Relaxed structures from a DFT study of S substituting for Ru at the Σ7 (321)[-111] symmetric tilt grain boundary in CsCl-type RuAl

They can include metastable forms and reference structures, such as a clean host or a free molecule. Learned potentials proposed many of the starting structures, and made any amorphous part.

A periodic cell (Al90Ru89S), relaxed in r2SCAN with the first 24 atoms held:
180
Lattice="8.6113 -6.4441 0 6.889 6.4441 0 0 0 24.3946" pbc="T T T"
Ru 3.424 -1.049 1.202
Ru 8.591 -1.049 1.202
Ru 13.757 -1.049 1.202
Al 6.037 -1.088 1.291
Al 11.203 -1.088 1.291
Al 7.759 5.356 1.291
Al 5.936 -0.895 22.916
Al 11.103 -0.895 22.916
Al 7.659 5.549 22.916
Ru 3.324 -0.909 22.984
Ru 8.491 -0.909 22.984
Ru 13.658 -0.909 22.984
Al 4.276 -3.051 24.081
Al 9.443 -3.051 24.081
Al 5.999 3.393 24.081
Ru 6.864 -3.088 24.207
Ru 12.03 -3.088 24.207
Ru 8.586 3.356 24.207
Al 7.646 -5.486 24.324
Al 4.201 0.958 24.324
Al 9.368 0.958 24.324
Ru 1.652 1.001 24.379
Ru 6.818 1.001 24.379
Ru 11.985 1.001 24.379
Ru 8.75 -5.129 2.063
Ru 5.31 1.314 2.07
Ru 10.472 1.317 2.073
Al 2.758 1.311 2.173
Al 7.926 1.312 2.178
Al 13.09 1.312 2.174
Ru 5.089 -2.879 2.698
Ru 10.257 -2.876 2.694
Al 7.675 -2.848 2.743
Al 4.233 3.597 2.747
Ru 6.811 3.564 2.701
Al 9.399 3.596 2.754
Ru 1.733 -0.544 3.609
Al 4.326 -0.545 3.622
Ru 6.898 -0.541 3.613
Al 9.493 -0.538 3.624
Ru 12.063 -0.537 3.61
Al 14.661 -0.538 3.623
Ru 6.947 -4.652 4.444
Ru 3.505 1.786 4.441
Al 9.535 -4.671 4.452
Al 6.096 1.775 4.477
Ru 8.667 1.789 4.455
Al 11.261 1.779 4.477
Al 11.176 -2.381 5.142
Ru 3.442 -2.378 5.168
Al 6.009 -2.384 5.153
Ru 8.606 -2.377 5.151
Ru 5.167 4.07 5.155
Al 7.732 4.062 5.155
Al 2.608 -0.079 5.987
Ru 5.195 -0.078 5.993
Al 7.776 -0.076 6.005
Ru 10.359 -0.066 5.996
Al 12.947 -0.062 5.991
Ru 6.918 6.38 5.993
Al 7.812 -4.198 6.836
Ru 10.372 -4.213 6.796
Al 4.366 2.244 6.818
Ru 6.943 2.232 6.835
Al 9.535 2.237 6.849
Ru 12.107 2.24 6.841
Al 4.309 -1.912 7.548
Al 9.473 -1.914 7.508
Ru 12.069 -1.907 7.538
Al 6.038 4.556 7.526
Ru 6.898 -1.932 7.567
Ru 8.623 4.519 7.562
Al 0.88 0.376 8.373
Ru 3.476 0.392 8.355
Al 6.058 0.355 8.369
Ru 8.645 0.392 8.394
Al 11.221 0.389 8.38
Ru 13.814 0.41 8.378
Al 11.303 -3.729 9.097
Ru 5.308 2.723 9.208
Al 7.895 2.724 9.234
Al 6.142 -3.737 9.255
Ru 8.724 -3.69 9.264
Ru 10.44 2.715 9.271
Al 12.848 -1.437 9.844
Al 2.516 -1.466 9.896
Ru 10.25 -1.467 9.931
Al 7.653 -1.447 9.909
Ru 5.125 -1.51 9.972
Ru 6.824 4.944 9.974
Al 4.412 0.85 10.612
Al 7.809 -5.511 10.697
Ru 1.821 0.932 10.734
Al 9.521 0.942 10.722
Ru 12.127 0.919 10.799
Ru 6.942 0.988 10.777
Al 11.189 3.077 11.942
Al 9.321 -3.407 11.961
Al 6.111 3.138 12
Ru 8.643 3.121 12.037
Ru 6.834 -3.346 12.058
Al 11.309 -1.072 12.119
Al 6.131 -0.918 12.12
Ru 13.818 -0.934 12.137
S 3.051 2.386 12.085
Al 7.83 5.529 12.128
Ru 3.505 -0.959 12.163
Ru 8.718 -0.976 12.157
Ru 12.07 1.021 13.391
Ru 6.907 1.074 13.417
Al 7.756 -5.403 13.502
Ru 1.762 1.027 13.471
Al 9.473 1.072 13.495
Al 4.379 1.002 13.612
Ru 5.045 -1.373 14.271
Ru 10.184 -1.333 14.31
Ru 6.75 5.06 14.284
Al 2.428 -1.334 14.377
Al 7.577 -1.319 14.357
Al 12.767 -1.299 14.401
Ru 8.691 -3.562 14.925
Ru 10.414 2.859 14.927
Al 6.105 -3.626 14.953
Al 7.853 2.827 14.989
Ru 5.275 2.877 15.002
Al 11.26 -3.602 15.113
Ru 8.605 0.526 15.831
Al 11.179 0.535 15.84
Ru 13.771 0.542 15.837
Al 0.833 0.518 15.854
Ru 3.431 0.53 15.863
Al 6.016 0.506 15.853
Al 4.247 -1.775 16.694
Ru 6.836 -1.798 16.66
Al 9.412 -1.786 16.722
Ru 12.01 -1.768 16.692
Al 5.975 4.693 16.724
Ru 8.56 4.651 16.672
Al 7.76 -4.059 17.381
Ru 10.319 -4.076 17.427
Al 4.313 2.387 17.408
Ru 6.886 2.371 17.395
Al 9.485 2.378 17.375
Ru 12.051 2.378 17.383
Ru 8.586 -6.36 18.233
Al 2.557 0.068 18.234
Ru 5.141 0.07 18.229
Al 7.723 0.07 18.218
Ru 10.305 0.078 18.225
Al 12.895 0.086 18.229
Ru 3.389 -2.232 19.06
Al 5.959 -2.234 19.058
Ru 8.552 -2.23 19.071
Al 11.126 -2.232 19.069
Ru 5.113 4.217 19.076
Al 7.683 4.212 19.061
Ru 6.872 -4.506 19.786
Al 9.459 -4.522 19.794
Ru 3.429 1.932 19.792
Al 6.018 1.921 19.774
Ru 8.592 1.933 19.778
Al 11.185 1.925 19.77
Ru 1.679 -0.384 20.606
Al 4.27 -0.366 20.606
Ru 6.845 -0.381 20.602
Al 9.437 -0.362 20.603
Ru 12.011 -0.377 20.605
Al 14.605 -0.359 20.607
Ru 5.055 -2.695 21.478
Al 7.623 -2.708 21.465
Ru 10.222 -2.692 21.482
Al 4.178 3.736 21.465
Ru 6.777 3.749 21.478
Al 9.347 3.736 21.458
Al 2.626 1.49 22.106
Al 7.794 1.49 22.102
Al 12.959 1.491 22.105
Ru 8.634 -4.944 22.188
Ru 5.193 1.499 22.183
Ru 10.357 1.5 22.179

A periodic cell (Al90Ru89S), relaxed in r2SCAN with the first 24 atoms held:
180
Lattice="8.6113 -6.4441 0 6.889 6.4441 0 0 0 24.3946" pbc="T T T"
Ru 3.424 -1.049 1.202
Ru 8.591 -1.049 1.202
Ru 13.757 -1.049 1.202
Al 6.037 -1.088 1.291
Al 11.203 -1.088 1.291
Al 7.759 5.356 1.291
Al 5.936 -0.895 22.916
Al 11.103 -0.895 22.916
Al 7.659 5.549 22.916
Ru 3.324 -0.909 22.984
Ru 8.491 -0.909 22.984
Ru 13.658 -0.909 22.984
Al 4.276 -3.051 24.081
Al 9.443 -3.051 24.081
Al 5.999 3.393 24.081
Ru 6.864 -3.088 24.207
Ru 12.03 -3.088 24.207
Ru 8.586 3.356 24.207
Al 7.646 -5.486 24.324
Al 4.201 0.958 24.324
Al 9.368 0.958 24.324
Ru 1.652 1.001 24.379
Ru 6.818 1.001 24.379
Ru 11.985 1.001 24.379
Ru 8.757 -5.136 2.069
Ru 5.315 1.306 2.067
Ru 10.485 1.308 2.07
Al 2.763 1.305 2.17
Al 7.933 1.302 2.176
Al 13.1 1.304 2.18
Ru 5.102 -2.889 2.695
Ru 10.268 -2.886 2.693
Al 4.244 3.589 2.743
Ru 6.824 3.554 2.692
Al 9.412 3.589 2.749
Al 7.69 -2.855 2.751
Ru 1.746 -0.552 3.609
Al 4.34 -0.555 3.622
Ru 6.912 -0.554 3.612
Al 9.506 -0.557 3.623
Ru 12.078 -0.551 3.613
Al 14.673 -0.552 3.619
Ru 3.517 1.771 4.432
Ru 8.691 1.77 4.444
Ru 6.965 -4.67 4.452
Al 9.554 -4.681 4.466
Al 6.108 1.759 4.464
Al 11.28 1.762 4.477
Al 11.194 -2.399 5.14
Al 7.75 4.045 5.136
Ru 3.463 -2.391 5.163
Al 6.028 -2.4 5.15
Ru 8.627 -2.393 5.166
Ru 5.184 4.056 5.152
Al 2.629 -0.084 5.988
Ru 5.213 -0.095 5.995
Al 7.793 -0.097 5.996
Ru 10.378 -0.092 5.999
Al 12.962 -0.087 5.997
Ru 6.933 6.358 5.99
Al 7.835 -4.221 6.845
Ru 10.4 -4.22 6.819
Al 4.375 2.217 6.792
Ru 6.96 2.215 6.809
Al 9.557 2.218 6.832
Ru 12.128 2.219 6.84
Ru 12.079 -1.941 7.545
Al 6.053 4.519 7.527
Ru 8.647 4.504 7.533
Ru 6.918 -1.953 7.564
Al 4.335 -1.928 7.554
Al 9.491 -1.942 7.556
Al 0.926 0.382 8.357
Ru 3.505 0.376 8.366
Al 6.086 0.351 8.373
Ru 8.677 0.363 8.37
Al 11.249 0.354 8.388
Ru 13.84 0.378 8.378
Al 11.31 -3.751 9.212
Ru 5.251 2.68 9.153
Al 7.888 2.69 9.18
Ru 10.455 2.69 9.241
Al 6.156 -3.754 9.255
Ru 8.722 -3.769 9.28
Al 2.574 -1.484 9.854
Al 7.733 -1.517 9.893
Al 12.908 -1.5 9.862
Ru 6.928 4.981 9.902
Ru 5.173 -1.503 9.97
Ru 10.325 -1.515 9.958
Al 7.838 -5.573 10.741
Al 4.428 0.887 10.683
Ru 7.039 0.866 10.719
Al 9.602 0.898 10.693
Ru 1.839 0.917 10.776
Ru 12.193 0.882 10.784
Al 6.229 3.094 11.371
Al 11.266 3.08 11.817
Al 9.479 -3.335 11.935
Ru 3.423 3.024 11.925
Ru 8.707 3.125 11.973
Ru 6.908 -3.336 12.054
Ru 3.435 -0.984 12.145
Al 11.228 -0.969 12.131
Al 6.067 -0.9 12.148
Al 7.762 5.515 12.129
Ru 13.765 -1.062 12.168
Ru 8.604 -0.912 12.168
Ru 1.745 1.061 13.416
Ru 12.054 1.065 13.394
Ru 6.81 1.221 13.406
Al 7.724 -5.459 13.492
Al 9.441 1.077 13.483
S 5.351 3.247 13.495
Al 4.237 1 13.559
Ru 5.046 -1.303 14.305
Ru 10.236 -1.347 14.303
Ru 6.784 5.018 14.333
Al 2.442 -1.295 14.393
Al 7.592 -1.301 14.359
Al 12.734 -1.18 14.447
Ru 8.636 -3.59 14.892
Ru 10.419 2.882 14.903
Al 6.09 -3.593 14.957
Al 11.175 -3.595 15.051
Al 7.89 2.845 15.054
Al 6.002 0.542 15.848
Ru 8.568 0.555 15.809
Al 11.142 0.56 15.842
Al 0.814 0.546 15.852
Ru 3.414 0.569 15.87
Ru 13.751 0.56 15.86
Al 4.241 -1.768 16.697
Ru 6.825 -1.773 16.653
Al 9.388 -1.775 16.677
Ru 11.994 -1.774 16.697
Al 5.965 4.717 16.733
Ru 8.549 4.671 16.688
Ru 10.317 -4.056 17.415
Al 7.757 -4.036 17.376
Al 4.299 2.397 17.445
Ru 6.885 2.401 17.403
Al 9.497 2.392 17.371
Ru 12.047 2.392 17.39
Ru 8.577 -6.341 18.24
Ru 5.129 0.096 18.212
Al 7.713 0.082 18.21
Ru 10.291 0.084 18.217
Al 12.884 0.095 18.239
Al 2.546 0.086 18.252
Ru 3.388 -2.223 19.066
Al 5.953 -2.216 19.051
Ru 8.546 -2.214 19.057
Al 11.116 -2.228 19.082
Ru 5.109 4.226 19.064
Al 7.681 4.237 19.078
Ru 6.865 -4.494 19.783
Al 9.453 -4.504 19.789
Ru 3.417 1.94 19.808
Al 6.007 1.927 19.779
Ru 8.591 1.939 19.779
Al 11.175 1.927 19.768
Ru 1.676 -0.369 20.616
Al 4.272 -0.356 20.6
Ru 6.843 -0.374 20.6
Al 9.435 -0.352 20.6
Ru 12.006 -0.371 20.604
Al 14.599 -0.355 20.61
Ru 5.052 -2.688 21.474
Al 7.621 -2.701 21.457
Ru 10.217 -2.685 21.484
Al 4.178 3.745 21.46
Al 9.343 3.74 21.455
Ru 6.777 3.751 21.482
Al 2.623 1.502 22.118
Al 7.793 1.492 22.099
Al 12.956 1.495 22.103
Ru 8.63 -4.937 22.187
Ru 5.191 1.504 22.185
Ru 10.353 1.506 22.179

A periodic cell (Al90Ru89S), relaxed in r2SCAN with the first 24 atoms held:
180
Lattice="8.6113 -6.4441 0 6.889 6.4441 0 0 0 24.3946" pbc="T T T"
Ru 3.424 -1.049 1.202
Ru 8.591 -1.049 1.202
Ru 13.757 -1.049 1.202
Al 6.037 -1.088 1.291
Al 11.203 -1.088 1.291
Al 7.759 5.356 1.291
Al 5.936 -0.895 22.916
Al 11.103 -0.895 22.916
Al 7.659 5.549 22.916
Ru 3.324 -0.909 22.984
Ru 8.491 -0.909 22.984
Ru 13.658 -0.909 22.984
Al 4.276 -3.051 24.081
Al 9.443 -3.051 24.081
Al 5.999 3.393 24.081
Ru 6.864 -3.088 24.207
Ru 12.03 -3.088 24.207
Ru 8.586 3.356 24.207
Al 7.646 -5.486 24.324
Al 4.201 0.958 24.324
Al 9.368 0.958 24.324
Ru 1.652 1.001 24.379
Ru 6.818 1.001 24.379
Ru 11.985 1.001 24.379
Ru 8.754 -5.138 2.075
Ru 5.311 1.303 2.074
Ru 10.479 1.305 2.076
Al 2.759 1.3 2.182
Al 7.927 1.296 2.186
Al 13.094 1.302 2.182
Ru 5.101 -2.889 2.705
Ru 10.267 -2.889 2.704
Ru 6.821 3.554 2.699
Al 7.688 -2.855 2.759
Al 4.242 3.586 2.753
Al 9.409 3.586 2.754
Ru 1.739 -0.557 3.617
Al 4.334 -0.56 3.629
Ru 6.906 -0.559 3.623
Al 9.5 -0.559 3.63
Ru 12.072 -0.557 3.618
Al 14.667 -0.558 3.628
Ru 6.96 -4.674 4.455
Al 9.551 -4.687 4.481
Ru 3.517 1.766 4.453
Al 6.106 1.757 4.479
Ru 8.683 1.767 4.458
Al 11.274 1.756 4.484
Ru 3.456 -2.399 5.173
Al 6.026 -2.404 5.172
Ru 8.624 -2.396 5.18
Al 11.187 -2.406 5.154
Ru 5.177 4.047 5.17
Al 7.743 4.041 5.154
Al 2.616 -0.097 6
Ru 5.203 -0.095 6.006
Al 7.782 -0.103 6.009
Ru 10.367 -0.099 6.01
Al 12.95 -0.095 6
Ru 6.921 6.349 6.004
Al 7.822 -4.225 6.843
Ru 10.396 -4.233 6.843
Al 4.381 2.215 6.843
Ru 6.954 2.211 6.838
Ru 12.119 2.211 6.849
Al 9.547 2.21 6.85
Ru 6.916 -1.952 7.597
Ru 12.078 -1.952 7.555
Al 4.322 -1.942 7.556
Al 9.493 -1.941 7.582
Al 6.045 4.508 7.557
Ru 8.632 4.491 7.561
Al 0.892 0.343 8.382
Al 6.068 0.348 8.383
Al 11.228 0.346 8.387
Ru 3.488 0.364 8.379
Ru 8.652 0.359 8.39
Ru 13.818 0.369 8.382
Al 11.32 -3.746 9.236
Ru 5.288 2.678 9.247
Al 7.878 2.695 9.241
Al 6.144 -3.764 9.266
Ru 8.704 -3.777 9.258
Ru 10.441 2.677 9.266
Al 2.542 -1.505 9.883
Al 12.891 -1.503 9.874
Ru 5.159 -1.51 9.958
Al 7.756 -1.512 9.958
Ru 10.351 -1.505 9.989
Ru 6.872 4.932 9.967
Al 7.822 -5.589 10.713
Al 4.406 0.881 10.688
Al 9.557 0.868 10.7
Ru 1.84 0.891 10.751
Ru 7.008 0.895 10.763
Ru 12.156 0.879 10.794
Al 9.503 -3.37 11.735
Al 11.233 3.086 11.803
Ru 3.495 3.071 11.895
Al 6.086 3.07 11.871
Ru 6.922 -3.378 12.014
Ru 8.64 3.149 11.975
Al 6.089 -0.957 12.106
Al 7.757 5.53 12.125
Ru 3.459 -0.971 12.156
Al 11.186 -0.958 12.237
Ru 13.689 -1.03 12.188
Ru 8.682 -0.939 12.281
Ru 1.756 1.109 13.365
Ru 6.909 1.062 13.393
Ru 12.14 1.11 13.379
Al 9.492 1.194 13.397
Al 7.8 -5.381 13.507
Al 4.311 1.106 13.456
Ru 4.945 -1.307 14.265
Al 7.365 -1.317 14.344
Ru 6.785 5.138 14.291
S 9.745 -1.439 14.356
Al 2.381 -1.294 14.363
Al 12.811 -1.227 14.454
Ru 8.671 -3.481 14.923
Ru 5.197 2.929 14.873
Ru 10.415 2.88 14.899
Al 6.077 -3.581 15.011
Al 11.278 -3.622 14.993
Al 7.811 2.838 14.974
Ru 8.65 0.455 15.735
Ru 3.434 0.549 15.809
Al 0.85 0.57 15.822
Al 6 0.576 15.809
Ru 13.788 0.592 15.839
Al 11.228 0.627 15.85
Al 4.23 -1.758 16.698
Ru 6.82 -1.754 16.662
Ru 11.997 -1.756 16.703
Al 5.984 4.691 16.679
Ru 8.56 4.674 16.655
Al 9.357 -1.785 16.828
Al 9.474 2.38 17.338
Al 7.758 -4.028 17.392
Ru 10.34 -4.021 17.369
Al 4.328 2.387 17.351
Ru 6.893 2.375 17.357
Ru 12.048 2.414 17.41
Ru 8.597 -6.339 18.209
Al 2.562 0.096 18.206
Ru 5.142 0.097 18.206
Al 7.734 0.097 18.198
Ru 10.323 0.081 18.184
Al 12.908 0.118 18.232
Ru 5.107 4.226 19.031
Al 7.671 4.224 19.038
Ru 3.374 -2.222 19.053
Al 5.944 -2.21 19.066
Ru 8.532 -2.218 19.109
Al 11.11 -2.218 19.097
Ru 6.875 -4.49 19.79
Al 9.468 -4.514 19.77
Ru 3.428 1.943 19.776
Al 6.018 1.938 19.756
Ru 8.598 1.946 19.763
Al 11.183 1.928 19.774
Ru 1.679 -0.373 20.595
Al 4.271 -0.353 20.591
Ru 6.846 -0.366 20.594
Ru 12.015 -0.37 20.607
Al 14.603 -0.358 20.587
Al 9.445 -0.343 20.595
Al 4.184 3.745 21.443
Ru 5.049 -2.685 21.478
Al 7.612 -2.706 21.486
Ru 10.218 -2.691 21.485
Al 9.341 3.742 21.454
Ru 6.773 3.76 21.459
Al 2.631 1.495 22.099
Al 7.793 1.498 22.094
Al 12.958 1.494 22.104
Ru 8.639 -4.947 22.182
Ru 5.192 1.503 22.176
Ru 10.354 1.507 22.181

A periodic cell (Al90Ru89S), relaxed in r2SCAN with the first 24 atoms held:
180
Lattice="8.6113 -6.4441 0 6.889 6.4441 0 0 0 24.3946" pbc="T T T"
Ru 3.424 -1.049 1.202
Ru 8.591 -1.049 1.202
Ru 13.757 -1.049 1.202
Al 6.037 -1.088 1.291
Al 11.203 -1.088 1.291
Al 7.759 5.356 1.291
Al 5.936 -0.895 22.916
Al 11.103 -0.895 22.916
Al 7.659 5.549 22.916
Ru 3.324 -0.909 22.984
Ru 8.491 -0.909 22.984
Ru 13.658 -0.909 22.984
Al 4.276 -3.051 24.081
Al 9.443 -3.051 24.081
Al 5.999 3.393 24.081
Ru 6.864 -3.088 24.207
Ru 12.03 -3.088 24.207
Ru 8.586 3.356 24.207
Al 7.646 -5.486 24.324
Al 4.201 0.958 24.324
Al 9.368 0.958 24.324
Ru 1.652 1.001 24.379
Ru 6.818 1.001 24.379
Ru 11.985 1.001 24.379
Ru 8.757 -5.127 2.07
Ru 5.311 1.313 2.07
Ru 10.479 1.314 2.072
Al 2.762 1.308 2.182
Al 7.928 1.308 2.182
Al 13.096 1.312 2.181
Ru 5.094 -2.877 2.703
Ru 10.26 -2.878 2.7
Al 4.235 3.594 2.748
Ru 6.816 3.564 2.703
Al 7.681 -2.845 2.758
Al 9.403 3.596 2.754
Ru 1.738 -0.543 3.62
Al 4.335 -0.539 3.639
Ru 6.9 -0.542 3.622
Al 9.496 -0.545 3.631
Ru 12.07 -0.543 3.615
Al 14.665 -0.542 3.623
Ru 6.96 -4.655 4.457
Al 9.553 -4.666 4.478
Ru 3.512 1.788 4.457
Al 6.1 1.766 4.478
Ru 8.68 1.787 4.455
Al 11.273 1.778 4.475
Ru 3.45 -2.379 5.168
Al 6.019 -2.382 5.168
Ru 8.62 -2.383 5.173
Al 11.181 -2.388 5.16
Ru 5.168 4.062 5.156
Al 7.741 4.061 5.161
Al 2.626 -0.072 6.016
Ru 5.204 -0.073 6.022
Al 7.787 -0.073 6.004
Ru 10.375 -0.068 6.002
Al 12.962 -0.067 6.001
Ru 6.928 6.38 5.991
Ru 6.947 2.234 6.829
Al 9.542 2.242 6.849
Ru 12.113 2.223 6.839
Al 7.825 -4.213 6.865
Ru 10.388 -4.226 6.86
Al 4.376 2.234 6.851
Al 4.337 -1.927 7.533
Al 9.51 -1.908 7.535
Al 6.053 4.544 7.497
Ru 6.936 -1.925 7.563
Ru 12.093 -1.907 7.551
Ru 8.642 4.535 7.574
Al 0.881 0.357 8.375
Ru 3.509 0.368 8.439
Al 6.099 0.389 8.393
Ru 8.672 0.383 8.397
Al 11.232 0.355 8.397
Ru 13.829 0.384 8.411
Al 11.363 -3.712 9.145
Al 6.182 -3.713 9.215
Al 7.899 2.702 9.189
Ru 8.76 -3.717 9.299
Ru 10.488 2.707 9.256
Ru 5.291 2.763 9.256
Al 2.487 -1.596 9.903
Ru 5.13 -1.491 9.938
Al 7.661 -1.463 9.889
Al 12.784 -1.431 9.899
Ru 6.786 4.917 9.947
Ru 10.263 -1.549 9.995
Al 7.75 -5.458 10.712
Al 4.609 0.965 10.682
Al 9.582 0.968 10.701
Ru 7.05 1.012 10.812
Ru 12.124 1.031 10.813
S 2.237 1.343 11.293
Ru 3.357 -0.692 11.999
Ru 6.892 -3.317 12.101
Al 4.298 -3.169 12.118
Al 6.046 -0.899 12.101
Ru 8.613 -0.865 12.091
Al 11.228 -0.863 12.135
Ru 13.809 -0.912 12.101
Ru 8.614 3.111 12.1
Al 7.756 5.499 12.093
Al 6.036 3.126 12.168
Ru 3.402 3.184 12.199
Al 9.41 -3.156 12.567
Ru 6.917 1.041 13.43
Ru 12.083 1.083 13.415
Al 7.749 -5.403 13.514
Al 9.486 1.034 13.5
Ru 1.718 1.065 13.452
Al 4.345 1.008 13.56
Ru 5.075 -1.379 14.245
Al 2.501 -1.337 14.279
Al 7.637 -1.348 14.336
Ru 10.258 -1.333 14.305
Ru 6.814 5.101 14.284
Al 12.806 -1.316 14.352
Ru 10.386 2.842 14.914
Ru 5.215 2.857 14.926
Al 6.08 -3.6 14.997
Ru 8.622 -3.598 15.003
Al 11.238 -3.595 15.011
Al 7.815 2.842 14.962
Ru 3.406 0.529 15.837
Al 5.984 0.511 15.831
Ru 8.583 0.53 15.826
Al 11.168 0.531 15.844
Ru 13.752 0.533 15.839
Al 0.821 0.522 15.86
Ru 8.57 4.657 16.63
Al 4.248 -1.774 16.659
Ru 6.832 -1.78 16.658
Al 9.41 -1.775 16.682
Ru 12.009 -1.783 16.664
Al 5.975 4.665 16.676
Al 7.741 -4.061 17.405
Ru 10.321 -4.066 17.408
Al 4.31 2.38 17.37
Ru 6.877 2.373 17.377
Al 9.472 2.384 17.365
Ru 12.036 2.379 17.392
Ru 8.576 -6.373 18.224
Al 2.547 0.067 18.215
Ru 5.13 0.075 18.217
Al 7.715 0.075 18.214
Ru 10.297 0.077 18.218
Al 12.883 0.076 18.221
Ru 3.391 -2.23 19.045
Al 7.688 4.211 19.034
Al 5.962 -2.232 19.05
Ru 8.556 -2.226 19.058
Al 11.128 -2.229 19.056
Ru 5.114 4.213 19.052
Ru 6.869 -4.512 19.786
Al 9.458 -4.523 19.776
Ru 3.43 1.932 19.777
Al 6.02 1.922 19.765
Ru 8.594 1.935 19.773
Al 11.181 1.922 19.771
Ru 1.677 -0.385 20.596
Al 4.269 -0.367 20.6
Ru 6.844 -0.381 20.598
Al 9.437 -0.362 20.6
Ru 12.011 -0.382 20.599
Al 14.602 -0.366 20.602
Al 9.35 3.738 21.449
Ru 5.057 -2.693 21.473
Al 7.625 -2.707 21.456
Ru 10.224 -2.695 21.475
Al 4.182 3.738 21.453
Ru 6.781 3.751 21.468
Al 2.627 1.487 22.099
Al 7.792 1.492 22.098
Al 12.957 1.49 22.104
Ru 8.636 -4.946 22.181
Ru 5.192 1.501 22.178
Ru 10.355 1.501 22.179
